Relaxed crystal structures

Eu2O2S (P-3m1), relaxed in r2SCAN:
{"group": "P-3m1", "cell": {"a": 3.886, "c": 6.72}, "sites": [["Eu", "2d", "1/3", "2/3", 0.2816], ["O", "2d", "1/3", "2/3", 0.6293], ["S", "1a", 0, 0, 0]]}

Eu2O3 (P-3m1), relaxed in r2SCAN:
{"group": "P-3m1", "cell": {"a": 3.765, "c": 5.842}, "sites": [["Eu", "2d", "1/3", "2/3", 0.2438], ["O", "2d", "1/3", "2/3", 0.6494], ["O", "1a", 0, 0, 0]]}

Eu2O2Se (P-3m1), relaxed in r2SCAN:
{"group": "P-3m1", "cell": {"a": 3.913, "c": 7.031}, "sites": [["Eu", "2d", "1/3", "2/3", 0.2931], ["O", "2d", "1/3", "2/3", 0.6253], ["Se", "1a", 0, 0, 0]]}

Eu2CH2 (P-3m1), relaxed in r2SCAN:
{"group": "P-3m1", "cell": {"a": 3.797, "c": 6.364}, "sites": [["Eu", "2d", "1/3", "2/3", 0.233], ["H", "2d", "1/3", "2/3", 0.6151], ["C", "1a", 0, 0, 0]]}

Eu2CCl2 (P-3m1), relaxed in r2SCAN:
{"group": "P-3m1", "cell": {"a": 3.943, "c": 9.394}, "sites": [["Eu", "2d", "1/3", "2/3", 0.1536], ["Cl", "2d", "1/3", "2/3", 0.6701], ["C", "1a", 0, 0, 0]]}
